Relaxed structures: amorphous Si57H43 at 1.873 g/cm³

A learned potential made each cell by melting and quenching, and DFT then relaxed it at 0 K.

A cell of the glass, at a fixed density (H62Si82), relaxed in r2SCAN+rVV10:
144
Lattice="12.8 0 0 0 12.8 0 0 0 12.8" pbc="T T T"
Si 1.403 5.331 0.042
H 5.583 6.498 0.007
Si 0.044 1.719 0.177
Si 6.82 7.321 0.21
Si 11.821 8.082 0.202
Si 3.873 0.768 0.378
H 3.977 7.851 0.584
Si 9.859 4.868 0.745
Si 2.677 8.565 0.677
H 3.451 12.037 0.665
H 5.141 9.934 0.983
Si 7.143 12.189 0.978
H 5.652 12.339 1.03
Si 5.02 4.13 1.107
H 3.942 5.136 1.226
Si 8.333 1.354 1.29
Si 0.547 3.643 1.346
Si 0.926 7.212 1.34
Si 0.401 11.049 1.374
Si 6.136 9.04 1.644
Si 8.133 6.079 1.653
Si 2.653 10.67 1.68
Si 12.491 0.347 1.981
Si 9.938 10.797 2.007
Si 4.652 2.08 2.171
Si 10.176 0.269 2.264
Si 11.259 3.945 2.343
Si 11.061 7.797 2.357
H 10.742 2.546 2.518
Si 6.717 4.551 2.62
H 5.395 8.28 2.712
Si 7.544 10.583 2.699
Si 6.95 2.216 2.924
Si 11.875 9.882 2.898
H 2.471 5.091 3.263
Si 1.629 3.866 3.435
H 2.969 7.104 3.394
Si 9.076 7.266 3.362
Si 12.734 6.758 3.468
H 10.002 0.477 3.731
Si 3.495 11.218 3.776
Si 3.341 2.418 4.071
Si 0.29 0.68 4.21
Si 12.327 4.606 4.271
Si 5.766 11.06 4.296
H 9.46 6.222 4.351
Si 8.383 9.175 4.421
Si 2.55 0.343 4.724
H 12.706 2.055 4.666
Si 6.171 5.303 4.744
Si 3.057 7.509 4.821
Si 7.858 1.523 4.987
H 9.66 9.704 4.976
Si 0.065 10.02 5.019
H 8.223 0.087 5.059
H 5.976 12.295 5.121
H 9.094 2.338 5.154
Si 2.391 9.74 5.174
Si 4.914 3.459 5.462
H 9.519 4.472 5.486
H 7.434 5.079 5.522
Si 5.23 7.27 5.573
Si 12.557 7.798 5.555
Si 6.422 9.265 5.674
H 10.586 12.092 5.666
Si 12.073 12.069 5.766
Si 10.829 4.749 6.143
H 2.69 0.148 6.206
H 0.935 3.491 6.281
Si 1.601 6.661 6.436
H 9.44 7.611 6.531
H 8.932 10.761 6.454
H 4.107 4.354 6.574
Si 6.337 2.07 6.663
Si 10.793 7.006 6.777
H 5.136 6.831 6.996
H 6.525 9.62 7.115
H 5.58 0.902 7.175
H 3.221 2.118 7.185
H 12.797 1.837 7.276
Si 1.298 4.522 7.299
Si 2.75 9.899 7.505
Si 12.678 0.422 7.713
H 9.156 0.97 7.712
Si 3.327 3.503 7.688
H 6.892 2.874 7.785
H 4.18 10.219 7.783
Si 9.147 10.733 7.913
H 10.4 2.292 8.146
H 7.955 5.238 8.071
H 1.924 10.964 8.124
Si 10.695 3.737 8.233
H 12.456 10.57 8.163
H 1.166 0.028 8.328
Si 2.281 7.747 8.341
H 8.331 9.634 8.494
H 3.365 0.773 8.741
Si 8.695 0.031 8.77
H 11.623 0.343 8.762
H 4.238 3.589 8.849
Si 11.187 10.069 8.762
H 5.339 12.228 8.805
H 4.821 5.833 8.937
Si 11.294 7.799 8.926
H 7.243 0.265 8.951
H 5.224 8.225 8.956
Si 0.018 3.982 9.189
Si 8.885 4.931 9.208
H 6.354 10.363 9.223
Si 4.285 7.153 9.359
Si 4.288 0.048 9.641
H 0.589 2.65 9.554
H 7.583 2.276 9.914
Si 0.62 7.545 9.955
H 6.657 6.846 10.064
Si 9.603 6.878 10.257
H 3.532 11.764 10.324
H 11.268 2.533 10.42
H 2.913 9.536 10.49
H 2.117 0.964 10.604
Si 6.675 9.976 10.615
Si 7.717 3.532 10.712
H 4.565 4.462 10.821
H 4.143 7.13 10.841
Si 7.526 7.789 10.834
Si 9.755 12.724 10.837
Si 0.13 5.499 10.942
Si 11.12 10.84 10.945
H 5.37 9.916 11.347
Si 5.237 1.323 11.382
Si 1.76 9.087 11.351
H 1.149 12.12 11.393
H 6.617 0.774 11.551
H 2.451 3.061 11.608
Si 5.534 3.66 11.614
Si 10.855 1.832 11.669
Si 2.077 1.647 11.924
Si 0.422 10.9 11.858
Si 8.102 11.35 11.877
Si 10.96 6.17 11.983
H 2.823 5.188 12.445
Si 9.043 2.952 12.537
Si 9.824 9.913 12.637
H 9.176 8.556 12.685

A cell of the glass, at a fixed density (H62Si82), relaxed in r2SCAN+rVV10:
144
Lattice="12.8 0 0 0 12.8 0 0 0 12.8" pbc="T T T"
Si 1.009 9.377 0.109
Si 10.1 11.65 0.207
H 0.418 10.731 0.276
Si 3.702 3.63 0.532
Si 10.218 5.819 0.453
H 1.767 6.351 0.531
Si 8.316 0.347 0.597
Si 3.3 9.189 0.553
H 2.177 0.762 0.704
H 10.179 2.557 0.942
H 6.102 8.506 0.937
H 6.921 5.22 1.01
Si 6.021 0.022 1.06
H 9.064 5.594 1.364
H 10.952 11.493 1.422
H 11.191 8.539 1.529
Si 0.321 3.644 1.551
H 3.256 4.557 1.611
Si 12.621 8.092 1.578
H 8.785 1.018 1.838
Si 4.813 1.888 1.761
Si 12.2 5.799 1.802
Si 2.701 0.889 2.091
Si 11.142 2.55 2.071
H 8.15 7.56 2.055
Si 8.417 9.025 2.064
H 0.25 11.962 2.073
H 4.397 10.384 2.165
H 11.438 1.139 2.448
H 5.14 5.15 2.75
H 9.756 9.214 2.708
Si 5.326 11.404 2.812
H 2.247 6.393 2.956
H 2.062 10.649 3.004
Si 1.424 11.993 2.989
H 10.168 12.027 2.993
H 5.26 2.457 3.073
Si 1.722 2.706 3.179
H 6.95 0.349 3.344
H 4.748 8.115 3.336
H 8.13 2.417 3.383
H 2.889 3.597 3.431
H 9.001 4.431 3.465
Si 7.036 10.071 3.601
Si 0.026 8.952 3.692
Si 10.276 3.789 3.874
H 12.513 10.38 3.97
Si 7.927 1.149 4.128
Si 11.842 5.491 4.131
H 1.588 8.929 4.13
Si 4.818 5.155 4.207
H 8.747 7.662 4.313
H 0.892 12.34 4.332
Si 9.737 12.488 4.329
Si 2.635 6.084 4.376
H 7.644 6.066 4.405
Si 5.622 8.48 4.509
H 2.989 12.488 4.843
Si 4.257 11.707 4.901
H 10.918 0.207 5.054
H 10.086 2.906 5.055
Si 11.633 7.596 5.075
H 12.236 2.168 5.25
Si 6.45 6.448 5.206
Si 8.623 10.663 5.207
H 3.771 2.313 5.313
Si 0.89 2.5 5.33
Si 9.495 8.504 5.268
Si 4.976 3.19 5.434
Si 0.953 4.835 5.403
Si 2.196 8.193 5.5
H 8.245 4.129 5.564
Si 4.052 9.56 5.866
Si 6.704 1.644 6.022
H 1.517 10.84 6.278
H 7.987 10.951 6.519
H 12.137 11.809 6.451
H 11.512 4.814 6.691
Si 5.373 12.679 6.69
H 11.063 1.4 6.899
Si 0.284 7.894 6.899
Si 8.441 4.28 7.034
Si 0.703 11.823 7.037
Si 1.616 1.172 7.129
Si 9.754 7.59 7.326
Si 6.727 5.755 7.423
H 9.729 12.225 7.389
Si 4.928 4.311 7.452
Si 10.37 5.384 7.463
Si 1.108 5.816 7.522
Si 10.027 0.823 7.792
Si 8.099 2.138 7.811
Si 3.734 0.874 8.063
Si 3.369 5.919 8.135
Si 4.079 9.823 8.228
H 0.823 1.652 8.3
Si 11.421 8.844 8.284
H 11.209 10.313 8.279
H 12.623 3.223 8.45
H 8.759 7.418 8.425
H 2.723 10.4 8.434
Si 5.932 11.272 8.46
H 0.61 11.378 8.455
H 8.86 9.815 8.625
Si 7.443 9.592 9.044
Si 4.853 2.643 9.096
Si 0.072 4.524 9.112
Si 6.662 7.366 9.109
H 3.344 12.705 9.141
Si 4.333 7.729 9.258
Si 10.902 5.46 9.71
Si 6.992 2.019 9.843
H 1.42 8.713 9.81
Si 3.636 4.381 9.941
Si 10.803 0.965 9.964
H 11.832 2.032 9.972
Si 11.328 7.681 10.287
H 3.897 10.247 10.43
Si 6.466 12.5 10.432
H 12.003 10.823 10.591
H 9.642 1.474 10.745
Si 1.542 4.453 10.837
Si 0.634 8.224 10.989
Si 7.58 6.932 11.247
H 2.013 11.407 11.241
Si 7.127 10.341 11.264
Si 11.631 12.075 11.298
Si 8.024 3.225 11.535
Si 10.133 4.209 11.521
Si 4.013 7.511 11.597
Si 3.341 10.862 11.676
H 3.966 1.185 11.773
H 11.238 3.237 11.767
Si 4.661 5.175 11.826
H 1.31 1.629 11.928
Si 1.882 6.512 11.859
Si 9.694 7.72 11.913
H 0.049 12.654 11.93
Si 4.727 12.698 11.928
Si 6.068 8.472 12.243
Si 6.872 5.021 12.329
H 8.219 1.695 12.491
Si 1.581 2.96 12.526
Si 8.892 9.738 12.703

A cell of the glass, at a fixed density (H62Si82), relaxed in r2SCAN+rVV10:
144
Lattice="12.8 0 0 0 12.8 0 0 0 12.8" pbc="T T T"
Si 8.62 4.894 0.031
Si 6.671 0.618 0.202
Si 10.336 3.312 0.169
Si 6.138 8.167 0.162
H 3.26 0.706 0.524
Si 3.473 12.06 0.825
H 4.411 2.578 0.863
Si 5.898 2.657 0.861
H 2.527 4.195 0.977
H 4.783 5.486 1.034
Si 10.422 8.101 1.107
H 2.347 7.453 1.203
H 8.945 7.998 1.244
Si 7.056 10.008 1.188
Si 12.63 12.765 1.33
Si 1.105 4.028 1.398
H 10.813 9.51 1.422
Si 5.709 6.494 1.649
Si 5.675 11.878 1.592
Si 10.289 12.777 1.787
H 1.32 9.903 1.908
Si 1.584 11.366 2.009
Si 7.642 5.358 2.064
H 3.978 9.673 2.173
Si 0.788 1.895 2.331
Si 10.168 2.231 2.361
Si 11.246 6.688 2.785
H 2.094 1.483 2.925
Si 6.593 3.448 2.898
Si 0.474 5.589 3.044
H 1.429 6.713 3.253
H 3.436 6.287 3.368
Si 7.856 9.729 3.406
H 12.382 11.157 3.426
H 1.812 11.704 3.444
Si 9.152 5.977 3.635
Si 4.179 9.244 3.585
Si 9.23 11.631 3.562
Si 4.706 7.007 3.657
Si 11.933 2.424 3.896
Si 8.454 2.486 3.905
Si 5.916 12.478 3.854
Si 11.211 8.22 4.543
H 10.375 11.098 4.511
Si 8.897 8.047 4.643
H 1.008 9.575 4.598
Si 11.916 10.399 4.606
H 3.041 0.796 4.682
Si 5.027 3.365 4.652
Si 5.946 10.296 4.684
Si 7.981 0.373 4.766
Si 0.012 4.309 4.946
H 2.345 5.514 4.913
Si 4.469 1.112 4.952
Si 2.461 9.774 5.029
H 1.247 3.559 5.345
Si 8.802 4.344 5.269
Si 3.529 4.929 5.582
H 2.539 11.158 5.562
H 1.215 0.999 5.705
Si 12.525 1.017 5.669
Si 5.376 6.303 5.805
H 11.847 7.725 5.792
Si 6.622 4.336 6.126
H 2.659 8.775 6.107
Si 11.792 11.78 6.489
Si 8.269 7.477 6.797
Si 11.999 5.372 6.891
H 10.363 11.93 6.856
H 2.702 2.297 6.953
Si 9.685 5.612 6.977
Si 5.878 9.866 7.03
Si 7.45 0.129 7.061
Si 5.083 0.465 7.103
H 12.538 1.902 7.07
H 0.093 6.537 7.109
H 10.78 9.522 7.234
H 10.178 1.824 7.286
Si 2.872 3.702 7.402
H 2.188 6.993 7.354
H 1.27 10.11 7.454
Si 5.331 7.668 7.668
H 12.641 11.476 7.658
H 8.128 1.241 7.794
H 1.532 4.161 7.868
Si 9.472 9.142 7.858
H 4.911 1.614 8.042
Si 7.829 10.792 7.969
Si 4.249 11.273 8.034
H 1.977 0.951 8.199
Si 11.35 1.984 8.187
H 9.281 4.984 8.267
Si 3.033 7.703 8.365
Si 6.609 4.143 8.513
Si 2.334 9.955 8.482
H 12.193 8.335 8.732
Si 11.898 4.14 8.855
Si 4.361 3.87 9.16
Si 6.665 6.436 9.182
H 9.748 8.865 9.295
H 11.345 10.49 9.435
H 8.032 6.913 9.546
Si 2.383 0.436 9.554
H 10.675 4.522 9.623
H 0.307 6.351 9.639
H 2.771 6.991 9.646
H 3.992 5.11 9.903
Si 12.283 7.537 9.983
Si 7.524 2.522 10.139
H 6.949 8.88 10.062
Si 11.553 0.817 10.17
Si 7.133 10.358 10.179
Si 5.175 11.562 10.154
H 10.924 7.048 10.345
H 1.889 4.708 10.395
H 5.877 6.53 10.443
H 4.49 8.405 10.372
Si 3.902 2.005 10.478
Si 0.648 3.911 10.536
Si 1.484 10.712 10.504
Si 11.993 11.355 10.456
Si 5.922 0.876 10.777
Si 0.86 1.648 10.794
Si 9.641 1.774 11.229
H 5.758 4.901 11.467
Si 0.696 8.696 11.59
Si 3.517 10.892 11.649
H 3.369 2.536 11.771
Si 4.209 8.674 11.812
H 11.383 10.988 11.761
Si 6.763 3.895 11.892
H 9.575 9.729 12.022
H 2.468 5.977 12.095
H 9.1 6.104 12.105
H 7.208 7.664 12.052
Si 8.409 10.649 12.126
H 1.177 1.468 12.234
Si 12.36 4.469 12.516
Si 2.403 7.402 12.51
H 10.773 7.757 12.518
H 12.047 5.93 12.591
Si 8.917 0.048 12.665
H 12.657 9.155 12.733
H 12.64 12.75 12.653

A cell of the glass, at a fixed density (H62Si82), relaxed in r2SCAN+rVV10:
144
Lattice="12.8 0 0 0 12.8 0 0 0 12.8" pbc="T T T"
Si 3.853 10.306 0.014
Si 1.902 11.62 0.001
Si 4.258 4.049 0.129
H 10.902 4.956 0.148
H 9.177 10.738 0.175
H 6.594 11.641 0.331
Si 2.539 2.56 0.485
Si 7.717 5.19 0.586
Si 6.94 8.633 0.605
Si 9.905 5.907 0.717
H 5.744 9.502 0.745
Si 11.594 12.645 0.988
Si 9.352 0.251 1.132
Si 8.987 9.568 1.081
Si 4.362 6.109 1.258
Si 7.231 3.135 1.488
Si 2.332 7.256 1.658
Si 6.533 6.737 1.847
H 8.404 12.116 1.788
H 5.91 0.279 2.17
Si 12.702 3.945 2.17
H 12.404 12.785 2.217
Si 4.026 10.629 2.338
Si 2.169 12.012 2.323
Si 9.115 2.142 2.427
Si 2.622 1.466 2.526
H 0.029 9.537 2.553
Si 1.103 5.785 2.97
Si 9.924 5.926 3.011
Si 5.779 11.93 3.117
Si 10.609 3.736 3.209
H 7.091 11.23 3.199
Si 3.157 8.713 3.3
Si 9.755 9.81 3.273
H 1.135 11.628 3.326
H 10.931 0.055 3.592
Si 6.23 3.157 3.642
Si 1.073 2.663 3.749
Si 11.935 9.059 3.66
Si 4.003 2.715 3.846
Si 7.709 6.53 3.828
Si 11.977 6.776 3.906
H 4.211 7.856 3.908
Si 2.546 4.505 4.339
H 2.122 8.993 4.339
Si 7.963 1.788 4.423
Si 10.348 11.787 4.435
H 5.426 12.48 4.448
Si 8.449 8.51 4.761
H 5.571 9.851 4.762
Si 6.272 5.054 5.109
H 3.879 2.159 5.234
H 8.597 2.752 5.362
Si 11.073 3.726 5.533
Si 11.984 10.483 5.506
Si 8.584 12.685 5.608
H 11.971 0.884 5.685
Si 12.76 2.158 5.665
H 2.753 12.61 5.653
Si 6.494 9.246 5.754
H 7.559 11.637 5.77
Si 4.002 5.523 5.917
H 3.736 6.989 5.868
Si 11.397 6.025 6.004
H 0.473 11.042 5.987
H 2.916 10.281 6.113
H 1.515 6.247 6.187
H 5.892 7.959 6.201
H 5.926 1.24 6.306
H 8.902 4.66 6.352
H 4.81 11.671 6.409
H 10.127 3.099 6.487
Si 9.686 7.575 6.516
Si 3.338 11.621 6.622
H 9.093 0.356 6.925
H 2.782 2.245 6.921
H 6.624 10.143 6.921
Si 7.567 4.685 7.012
Si 10.573 9.613 7.206
Si 0.499 6.136 7.281
H 9.452 10.584 7.346
Si 1.393 2.325 7.46
H 1.948 8.883 7.613
H 12.795 12.436 7.598
Si 6.301 0.984 7.73
H 4.445 9.058 7.72
H 6.985 12.473 7.801
Si 8.22 6.672 8.089
Si 3.579 5.05 8.232
Si 7.661 2.78 8.436
Si 0.945 8.1 8.398
Si 0.917 0.335 8.543
H 10.694 4.85 8.504
H 9.118 2.464 8.576
Si 1.349 4.385 8.552
H 7.989 9.746 8.751
Si 12.091 9.57 8.913
Si 2.902 11.972 8.901
Si 4.424 0.97 9.049
H 8.433 11.9 9.05
Si 4.974 8.712 9.065
Si 7.276 8.513 9.166
H 12.715 10.844 9.322
H 10.751 12.516 9.26
Si 4.402 3.267 9.448
Si 9.978 5.84 9.358
H 10.916 6.974 9.604
H 0.065 0.596 9.73
Si 3.868 6.806 9.782
H 4.594 9.807 9.988
Si 9.569 12.004 9.996
H 11.827 3.407 10.101
Si 6.575 3.579 10.328
Si 1.998 7.974 10.438
H 11.685 8.961 10.358
H 9.843 10.625 10.494
H 1.885 1.283 10.644
H 3.425 3.408 10.574
Si 0.119 4.304 10.587
H 2.333 9.426 10.594
H 9.677 5.172 10.654
H 12.299 5.649 10.698
H 6.515 10.758 10.924
H 11.577 1.301 11.046
H 12.101 11.761 10.984
H 8.968 2.013 11.24
Si 4.931 0.714 11.326
Si 6.926 5.656 11.3
Si 7.745 7.854 11.318
H 7.321 0.354 11.507
Si 8.774 0.608 11.674
Si 2.669 0.804 11.814
Si 4.699 5.999 11.75
Si 5.693 11.446 11.961
Si 11.955 8.885 12.066
Si 12.489 11.156 12.278
Si 5.99 2.549 12.373
Si 9.862 7.944 12.443
Si 11.732 1.745 12.454
Si 0.993 7.491 12.497
H 3.778 8.857 12.472
H 0.387 6.138 12.559
H 10.517 2.563 12.761
Si 0.484 3.385 12.773

A cell of the glass, at a fixed density (H62Si83), relaxed in r2SCAN+rVV10:
145
Lattice="12.8504 0 0 0 12.8504 0 0 0 12.8504" pbc="T T T"
Si 0.305 3.2 0.101
Si 3.98 6.423 0.084
Si 0.682 5.524 0.314
H 9.016 9.926 0.316
Si 0.246 11.339 0.282
Si 12.15 9.235 0.465
Si 3.202 0.735 0.633
H 8.4 1.135 0.737
H 7.52 2.724 0.724
Si 6.042 2.938 0.803
H 12.295 6.218 0.765
H 9.571 11.962 0.859
H 10.175 2.184 1.308
Si 9.482 6.878 1.274
Si 5.899 9.902 1.563
Si 8.616 12.817 1.609
Si 9.82 3.569 1.717
Si 2.529 5.742 1.774
Si 7.235 6.727 1.795
Si 1.495 12.506 1.824
Si 5.113 1.121 1.95
Si 3.665 9.377 2.032
Si 6.485 12.063 2.161
H 3.562 2.878 2.341
H 9.883 10.827 2.34
Si 0.42 2.931 2.383
Si 6.271 4.696 2.359
Si 12.069 8.555 2.632
Si 2.522 3.746 2.931
Si 11.581 4.361 3.042
Si 10.961 6.589 3.017
Si 2.91 11.252 3.117
Si 2.691 7.594 3.187
Si 6.893 8.571 3.164
Si 8.08 3.626 3.29
H 5.09 4.878 3.251
H 4.816 1.456 3.375
Si 10.399 9.917 3.374
Si 0.391 0.852 3.464
H 7.61 2.222 3.458
H 4.042 12.142 3.502
H 6.529 11.899 3.654
Si 9.39 0.523 3.782
H 9.934 1.919 3.797
H 11.486 10.915 4.144
Si 0.834 8.546 4.165
H 2.772 3.877 4.391
Si 11.442 12.51 4.488
H 1.378 0.974 4.587
Si 8.707 8.945 4.573
H 11.889 2.021 4.896
Si 9.651 6.806 4.917
H 5.76 6.404 4.981
Si 5.712 7.897 5.047
Si 2.186 10.201 5.001
Si 11.965 3.502 5.151
Si 8.706 4.68 5.318
Si 3.488 8.252 5.266
H 0.547 3.768 5.442
H 7.07 1.865 5.499
H 0.641 5.739 5.526
Si 8.016 0.734 5.712
H 5.611 4.442 5.997
Si 0.425 7.141 5.978
H 5.512 11.558 6.035
H 3.473 4.951 6.188
H 1.692 10.925 6.203
H 11.077 9.007 6.348
H 3.717 2.671 6.508
Si 11.077 7.53 6.586
Si 8.217 9.964 6.629
H 12.723 2.019 6.688
Si 10.297 3.645 6.71
Si 6.9 4.601 6.728
Si 6.82 11.852 6.696
Si 11.231 12.485 6.812
Si 9.741 1.41 7.15
Si 6.496 8.491 7.126
H 5.108 0.873 7.158
Si 2.368 7.568 7.173
H 1.926 12.33 7.436
H 12.532 12.477 7.538
Si 3.122 5.429 7.553
Si 4.088 1.822 7.681
H 5.406 9.217 7.831
H 3.545 10.426 7.808
Si 9.996 10.802 7.922
H 7.176 1.563 8.008
Si 0.451 2.219 8.033
Si 6.732 6.451 8.144
Si 2.156 0.693 8.259
Si 7.041 2.995 8.37
H 10.986 9.81 8.401
Si 2.646 9.468 8.507
H 9.413 1.269 8.592
Si 1.386 4.253 8.622
Si 10.415 6.92 8.719
H 1.338 10.15 8.7
Si 10.44 4.612 8.815
H 0.394 5.317 8.946
H 12.229 1.894 9.021
Si 4.837 5.582 9.131
Si 6.675 11.927 9.069
H 6.146 10.549 9.298
Si 4.887 3.253 9.406
H 0.493 7.659 9.467
H 11.576 4.064 9.6
Si 8.32 7.111 9.691
H 3.28 9.137 9.812
Si 8.883 11.679 9.792
Si 8.582 3.71 9.9
H 7.886 8.507 9.997
Si 12.007 7.79 10.102
H 11.922 11.406 10.242
H 2.246 6.885 10.302
H 11.711 9.221 10.327
H 9.443 0.065 10.397
Si 2.757 3.737 10.437
Si 1.819 0.268 10.499
H 9.251 2.656 10.725
H 1.027 9.635 10.71
Si 3.297 5.956 10.806
H 8.901 10.624 10.844
Si 5.669 0.113 10.96
H 7.333 2.4 11.146
H 6.246 9.867 11.121
Si 12.559 12.407 11.147
H 11.64 0.72 11.279
Si 5.86 2.409 11.348
Si 7.864 5.465 11.305
H 11.968 7.064 11.388
H 9.674 8.431 11.415
Si 3.6 12.201 11.646
H 3.681 10.724 11.791
Si 2.074 2.142 11.926
H 10.873 5.007 11.907
H 1.036 6.142 11.865
H 6.574 12.307 11.975
Si 5.71 9.03 12.222
Si 1.301 9.47 12.15
H 11.817 2.891 12.381
Si 6.255 6.775 12.556
Si 3.409 8.685 12.707
Si 9.651 5.067 12.757
Si 9.899 8.774 12.842

A cell of the glass, at a fixed density (H62Si82), relaxed in r2SCAN+rVV10:
144
Lattice="12.8 0 0 0 12.8 0 0 0 12.8" pbc="T T T"
Si 6.796 3.145 0.111
Si 2.678 5.885 0.412
Si 11.785 7.136 0.402
H 2.347 2.218 0.527
Si 8.087 4.979 0.855
Si 11.783 9.475 0.9
Si 4.863 11.252 1.083
Si 6.282 6.454 1.224
Si 3.238 9.574 1.186
Si 6.865 10.079 1.284
Si 10.899 0.682 1.401
H 4.354 1.841 1.376
Si 12.105 2.656 1.435
H 0.346 4.611 1.507
Si 0.691 6.058 1.627
Si 1.659 2.164 1.842
Si 4.416 5.108 1.798
Si 8.586 0.59 1.888
Si 5.279 2.924 1.852
Si 1.034 9.884 1.948
H 9.132 7.21 2.182
H 2.27 3.321 2.553
Si 10.451 10.379 2.613
Si 8.304 11.217 2.616
Si 6.484 8.285 2.705
H 1.07 8.648 2.806
Si 8.756 4.118 2.945
Si 11.043 3.913 3.073
Si 2.419 0.289 3.183
H 11.576 5.301 3.241
H 3.992 5.491 3.182
Si 4.356 11.64 3.247
Si 4.316 9.245 3.368
Si 11.351 12.354 3.411
Si 8.609 7.563 3.552
Si 0.756 11.538 3.616
Si 8.244 1.983 3.661
Si 0.963 6.37 3.928
Si 5.931 2.288 4.003
H 2.323 6.983 4.027
H 0.805 3.196 4.13
H 7.952 11.075 4.056
Si 10.354 8.877 4.315
H 11.228 3.233 4.377
Si 4.29 0.732 4.545
Si 8.492 5.571 4.741
H 5.539 6.511 4.714
H 5.737 3.442 4.914
Si 9.893 0.834 4.986
Si 12.379 7.943 5.026
H 0.894 0.976 5.144
Si 0.983 4.313 5.09
Si 0.949 9.878 5.275
H 6.936 12.33 5.323
Si 3.149 9.028 5.416
Si 6.405 5.869 5.747
H 2.276 4.05 5.786
H 3.54 5.899 5.778
H 6.82 9.798 5.758
H 4.081 0.484 5.992
Si 8.014 0.078 6.186
H 5.661 4.722 6.327
H 5.161 11.378 6.305
Si 0.413 0.694 6.532
Si 11.965 4.084 6.523
Si 10.037 5.382 6.491
Si 9.838 9.364 6.527
Si 3.103 7.027 6.629
H 7.471 1.348 6.737
Si 11.235 1.874 6.655
H 7.706 3.466 6.796
Si 11.072 7.417 6.924
Si 4.095 10.555 6.907
Si 7.548 9.33 6.973
H 1.697 6.736 7.057
Si 0.436 11.201 7.125
H 8.22 11.948 7.317
H 3.323 2.019 7.452
Si 6.714 7.263 7.591
H 5.016 0.252 7.684
H 10.459 12.301 7.706
Si 11.015 10.93 7.787
H 12.458 4.307 7.93
Si 2.187 1.207 7.967
Si 8.504 3.903 7.981
H 4.848 9.785 7.986
H 7.25 10.28 8.079
Si 2.46 11.655 8.232
Si 4.512 7.089 8.492
H 9.021 0.927 8.587
Si 9.947 2.087 8.581
H 4.596 5.65 8.883
Si 7.995 5.916 9.029
Si 5.487 0.129 9.078
H 6.844 0.709 9.097
Si 11.809 7.293 9.11
H 1.726 1.896 9.205
H 0.167 6.374 9.156
H 10.797 10.487 9.18
H 10.634 4.783 9.618
H 1.689 7.78 9.595
H 7.627 8.384 9.619
H 12.22 8.61 9.649
Si 7.385 2.993 9.879
H 12.59 2.012 9.988
Si 5.464 10.79 10.028
H 8.576 12.127 10.015
H 3.115 5.487 10.136
Si 10.066 6.088 10.108
Si 3.042 8.194 10.051
Si 3.159 10.496 10.129
H 7.048 5.706 10.166
H 7.836 1.66 10.387
H 1.243 12.618 10.42
Si 11.225 1.955 10.579
Si 6.836 8.982 10.73
Si 4.202 1.174 10.795
H 8.246 3.797 10.841
H 4.629 4.413 10.774
H 0.88 5.678 10.777
H 10.842 9.855 10.854
Si 5.389 3.18 11.044
H 2.021 3.533 10.977
H 0.375 10.393 11.02
Si 2.139 4.999 11.132
H 5.41 6.203 11.056
Si 1.955 0.637 11.43
H 5.897 11.512 11.426
H 2.642 10.921 11.459
Si 8.835 12.181 11.486
H 1.147 1.852 11.626
H 12.64 4.362 11.672
Si 11.843 10.588 11.663
H 12.489 7.246 11.877
Si 11.038 12.766 11.932
Si 5.646 7.351 11.967
Si 11.445 3.673 12.216
Si 8.234 10.007 12.237
Si 5.444 0.002 12.344
Si 10.066 5.605 12.446
Si 3.437 7.907 12.359
H 9.355 9.064 12.533
Si 7.538 0.93 12.684
H 1.994 12.666 12.709
